Relaxed surfaces of V4GaC2 (P63/mmc)

Miller indices refer to the conventional cell with roughly a = 2.9 Å, c = 21.7 Å. A slab's termination, or an adsorbate's site, needn't be the most stable one. Unless it was free, the lattice is the bulk crystal's, which may come from another functional.

A (0001) slab (4 C, 2 Ga and 8 V atoms), relaxed in r2SCAN with the first 8 atoms held:
14
Lattice="2.8904 0 0 -1.4452 2.5032 0 0 0 34.3446" pbc="T T F"
V 0 1.669 11.631
V 1.445 0.834 13.869
C 0 0 14.992
V 0 1.669 16.124
Ga 1.445 0.834 18.221
V 0 1.669 20.318
C 0 0 21.449
V 1.445 0.834 22.572
Ga 0 1.669 7.278
V 1.445 0.834 9.377
C 0 0 10.512
V 0 1.669 24.82
C 0 0 25.971
V 1.445 0.834 27.043

A (10-10) slab (20 C, 10 Ga and 40 V atoms), relaxed in r2SCAN:
70
Lattice="2.8904 0 0 0 21.8815 0 0 0 30.4134" pbc="T T F"
Ga 1.445 5.47 7.379
V 0 3.408 8.288
V 0 7.533 8.288
C 1.445 2.165 8.804
C 1.445 8.775 8.804
V 0 1.187 9.775
V 0 9.754 9.775
Ga 0 5.47 9.87
V 1.445 3.362 10.605
V 1.445 7.579 10.605
V 1.445 11.977 10.828
V 1.445 20.845 10.828
C 0 13.221 11.373
C 0 19.602 11.373
C 0 2.228 11.451
C 0 8.713 11.451
V 1.445 1.097 12.275
Ga 1.445 5.47 12.294
V 1.445 9.844 12.275
V 1.445 14.248 12.276
V 1.445 18.574 12.276
Ga 0 16.411 12.955
V 0 3.37 13.095
V 0 7.571 13.095
V 0 12.06 13.179
V 0 20.762 13.179
C 1.445 2.251 13.944
C 1.445 8.69 13.944
C 1.445 13.199 13.978
C 1.445 19.623 13.978
V 0 1.125 14.767
Ga 0 5.47 14.838
V 0 9.816 14.767
V 0 14.314 14.8
V 0 18.508 14.8
V 1.445 3.373 15.613
V 1.445 7.567 15.613
V 1.445 12.066 15.646
Ga 1.445 16.411 15.575
V 1.445 20.756 15.646
C 0 2.258 16.436
C 0 8.683 16.436
C 0 13.191 16.469
C 0 19.631 16.469
V 1.445 1.119 17.234
V 1.445 9.821 17.234
V 1.445 14.31 17.319
V 1.445 18.512 17.319
Ga 1.445 5.47 17.458
V 0 3.307 18.138
V 0 7.633 18.138
V 0 12.038 18.139
Ga 0 16.411 18.12
V 0 20.785 18.139
C 1.445 2.28 19.041
C 1.445 8.661 19.041
C 1.445 13.169 18.962
C 1.445 19.653 18.962
V 0 1.036 19.586
V 0 9.905 19.586
V 0 14.302 19.808
V 0 18.52 19.808
Ga 1.445 16.411 20.543
V 1.445 12.127 20.638
V 1.445 20.695 20.638
C 0 13.106 21.61
C 0 19.716 21.61
V 1.445 14.349 22.125
V 1.445 18.474 22.125
Ga 0 16.411 23.035

A (10-13) slab (20 C, 10 Ga and 40 V atoms), relaxed in r2SCAN:
70
Lattice="2.8904 0 0 1.4452 23.1343 0 0 0 27.799" pbc="T T F"
V 2.89 6.541 7.449
Ga 2.89 3.964 8.094
C 1.445 7.515 8.28
V 1.445 1.762 8.401
C 2.89 0.426 8.516
V 2.89 10.634 8.993
V 2.89 22.337 9.139
V 1.445 19.884 9.434
V 2.89 8.205 9.524
C 2.89 18.532 9.545
V 1.445 5.798 9.566
C 1.445 11.65 9.8
V 1.445 17.282 10.092
Ga 2.89 15.001 10.152
Ga 1.445 3.322 10.51
V 2.89 1.033 10.595
C 2.89 6.61 10.75
V 2.89 12.382 10.959
C 2.89 22.821 11.05
V 1.445 9.998 11.191
V 1.445 21.477 11.463
V 2.89 19.074 11.64
V 1.445 7.417 11.901
V 2.89 5.019 11.979
C 1.445 17.739 12.035
C 2.89 10.853 12.299
Ga 1.445 14.153 12.457
V 2.89 16.422 12.475
Ga 2.89 2.475 12.88
V 1.445 0.228 12.974
C 1.445 5.799 13.129
V 1.445 11.634 13.432
C 1.445 22.02 13.402
V 2.89 9.225 13.524
V 2.89 20.682 13.819
V 1.445 18.274 13.98
V 2.89 6.597 14.275
V 1.445 4.187 14.367
C 2.89 16.936 14.397
C 1.445 10.022 14.67
V 1.445 15.593 14.825
Ga 2.89 13.346 14.919
Ga 1.445 1.669 15.342
V 1.445 22.534 15.324
C 2.89 4.968 15.5
V 2.89 10.802 15.82
C 2.89 21.217 15.764
V 1.445 8.404 15.898
V 1.445 19.882 16.159
V 2.89 17.478 16.336
V 1.445 5.824 16.608
C 1.445 16.134 16.749
V 2.89 3.439 16.84
C 2.89 9.211 17.049
V 2.89 14.789 17.204
Ga 1.445 12.499 17.289
Ga 2.89 0.821 17.647
V 2.89 21.674 17.707
C 1.445 4.171 17.999
V 1.445 10.023 18.233
V 2.89 7.617 18.275
C 1.445 20.424 18.254
V 2.89 19.071 18.365
V 1.445 16.619 18.66
V 2.89 5.187 18.806
C 2.89 15.395 19.283
V 1.445 14.059 19.398
C 1.445 8.307 19.519
Ga 2.89 11.858 19.705
V 2.89 9.281 20.35

A (10-11) slab (20 C, 10 Ga and 40 V atoms), relaxed in r2SCAN:
70
Lattice="2.8904 0 0 1.4452 22.0243 0 0 0 29.0672" pbc="T T F"
Ga 1.445 5.312 7.343
V 2.89 3.167 8.03
C 1.445 1.872 8.403
V 2.89 7.265 8.46
C 1.445 8.422 9.118
V 2.89 11.671 9.178
V 2.89 0.791 9.261
Ga 2.89 5.05 9.825
C 1.445 12.845 9.769
V 2.89 20.489 10.071
V 2.89 9.385 10.156
V 1.445 2.864 10.324
C 1.445 19.192 10.474
V 1.445 7.064 10.79
V 2.89 13.752 10.802
C 2.89 1.642 11.041
V 2.89 18.071 11.26
V 1.445 11.494 11.448
V 1.445 0.425 11.733
C 2.89 8.107 11.733
Ga 1.445 15.846 11.698
Ga 1.445 4.774 12.228
C 2.89 12.541 12.373
V 1.445 20.143 12.401
V 1.445 9.119 12.689
V 2.89 2.592 12.8
C 2.89 18.921 13.068
V 2.89 6.774 13.259
V 1.445 13.553 13.316
C 1.445 1.386 13.521
V 1.445 17.719 13.76
V 2.89 11.225 13.889
V 2.89 0.174 14.214
C 1.445 7.789 14.219
Ga 2.89 15.548 14.31
Ga 2.89 4.485 14.758
C 1.445 12.244 14.849
V 2.89 19.858 14.853
V 2.89 8.808 15.178
V 1.445 2.314 15.307
C 1.445 18.647 15.546
V 1.445 6.479 15.751
V 2.89 13.259 15.808
C 2.89 1.112 15.999
V 2.89 17.441 16.267
V 1.445 10.913 16.379
C 2.89 7.492 16.694
V 2.89 21.914 16.666
Ga 1.445 15.258 16.839
C 2.89 11.925 17.334
V 1.445 19.608 17.334
Ga 1.445 4.187 17.369
V 1.445 8.539 17.619
V 2.89 1.961 17.807
C 2.89 18.39 18.027
V 2.89 6.281 18.265
V 1.445 12.968 18.277
C 1.445 0.841 18.593
V 1.445 17.169 18.743
V 2.89 10.648 18.912
V 1.445 21.568 18.996
Ga 2.89 14.983 19.243
C 1.445 7.188 19.298
V 2.89 19.241 19.806
V 2.89 8.361 19.889
C 1.445 11.611 19.95
V 2.89 12.768 20.607
C 1.445 18.161 20.664
V 2.89 16.866 21.038
Ga 1.445 14.72 21.724

A (0001) slab (4 C, 2 Ga and 8 V atoms), relaxed in r2SCAN:
14
Lattice="2.8904 0 0 -1.4452 2.5032 0 0 0 34.2036" pbc="T T F"
V 0 1.669 7.346
C 0 0 8.384
V 1.445 0.834 9.521
Ga 0 1.669 11.638
V 1.445 0.834 13.73
C 0 0 14.862
V 0 1.669 15.984
V 1.445 0.834 18.219
C 0 0 19.342
V 0 1.669 20.474
Ga 1.445 0.834 22.566
V 0 1.669 24.683
C 0 0 25.82
V 1.445 0.834 26.857

A (10-12) slab (20 C, 10 Ga and 40 V atoms), relaxed in r2SCAN with the first 34 atoms held:
70
Lattice="2.8904 0 0 0 22.4469 0 0 0 28.733" pbc="T T F"
V 0 19.867 11.504
V 0 13.209 11.693
V 1.445 10.826 12.003
C 0 7.363 12.067
C 1.445 18.587 12.067
Ga 1.445 4.03 12.16
V 0 1.8 12.506
V 0 17.298 12.628
Ga 1.445 15.067 12.974
C 1.445 0.511 13.067
V 1.445 8.272 13.131
C 0 11.734 13.067
V 0 5.888 13.441
V 0 21.677 13.63
V 1.445 19.309 13.944
V 1.445 12.651 14.133
V 0 10.267 14.443
C 1.445 6.805 14.507
C 0 18.028 14.507
Ga 0 3.472 14.6
V 1.445 1.241 14.946
V 1.445 16.739 15.068
Ga 0 14.509 15.414
C 1.445 11.176 15.507
C 0 22.399 15.507
V 0 7.713 15.571
V 1.445 5.33 15.881
V 1.445 21.119 16.07
V 0 18.751 16.384
V 0 12.093 16.573
C 0 6.247 16.947
V 1.445 9.709 16.883
C 1.445 17.47 16.947
Ga 1.445 2.913 17.04
Ga 1.445 5.108 7.362
V 0 2.903 7.813
C 1.445 1.577 8.045
V 0 6.906 8.707
V 0 0.405 8.774
V 1.445 20.441 9.251
C 1.445 7.972 9.502
C 0 19.104 9.501
Ga 0 4.564 9.805
V 0 11.29 9.875
V 1.445 2.342 10.068
V 1.445 17.917 10.181
Ga 0 15.66 10.504
C 0 1.053 10.64
V 0 8.803 10.637
C 1.445 12.399 10.563
V 1.445 6.442 11.012
V 1.445 22.216 11.188
V 0 0.635 17.383
V 0 16.18 17.529
Ga 1.445 13.918 17.867
V 1.445 7.179 17.963
C 0 10.62 17.96
C 1.445 21.892 18.062
V 0 4.841 18.338
V 0 20.551 18.313
V 1.445 18.153 18.794
V 1.445 11.551 19.05
V 0 9.164 19.357
C 1.445 5.625 19.462
C 0 16.996 19.537
V 1.445 15.682 19.799
V 0 6.758 20.145
Ga 0 13.527 20.334
C 1.445 9.987 20.514
V 0 11.039 21.243

A (10-14) slab (20 C, 10 Ga and 40 V atoms), relaxed in r2SCAN:
70
Lattice="2.8904 0 0 0 24.0636 0 0 0 27.9896" pbc="T T F"
V 0 5.983 7.467
Ga 0 3.359 7.878
V 1.445 1.121 8.013
C 0 23.82 8.025
C 1.445 6.898 8.367
V 1.445 22.6 8.608
V 0 9.959 9.338
V 1.445 5.082 9.504
V 0 7.482 9.664
V 0 0.256 10.111
Ga 1.445 2.544 10.228
C 1.445 10.912 10.219
C 1.445 22.963 10.503
C 0 17.916 10.629
V 1.445 19.283 10.634
C 0 5.794 10.754
Ga 0 14.296 10.844
V 0 21.592 10.774
V 1.445 16.598 11.032
V 0 11.547 11.434
V 1.445 9.148 11.466
V 0 4.104 11.842
V 1.445 6.501 11.97
V 1.445 23.311 12.441
Ga 0 1.492 12.527
C 0 9.908 12.642
C 0 21.936 12.728
V 0 18.196 12.772
C 1.445 16.832 13.013
V 1.445 20.552 12.99
C 1.445 4.778 13.056
Ga 1.445 13.2 13.059
V 0 15.47 13.299
V 0 8.176 13.723
V 1.445 10.588 13.839
V 1.445 3.06 14.15
V 0 5.472 14.267
V 0 22.242 14.691
Ga 1.445 0.448 14.93
C 1.445 8.87 14.933
V 1.445 17.16 14.999
C 1.445 20.88 14.976
V 0 19.515 15.217
C 0 3.74 15.347
C 0 15.776 15.261
Ga 0 12.156 15.463
V 1.445 14.4 15.549
V 1.445 7.148 16.019
V 0 9.544 16.147
V 1.445 4.5 16.523
V 0 2.101 16.555
V 1.445 21.114 16.958
Ga 0 23.415 17.146
C 0 7.854 17.235
V 0 16.119 17.215
V 1.445 18.429 17.356
C 0 19.796 17.361
C 1.445 14.748 17.486
C 1.445 2.736 17.77
Ga 1.445 11.104 17.761
V 0 13.392 17.878
V 0 6.166 18.326
V 1.445 8.567 18.485
V 0 3.689 18.651
V 1.445 15.112 19.382
C 1.445 6.75 19.622
V 1.445 12.527 19.977
C 0 13.891 19.964
Ga 0 10.289 20.111
V 0 7.665 20.523
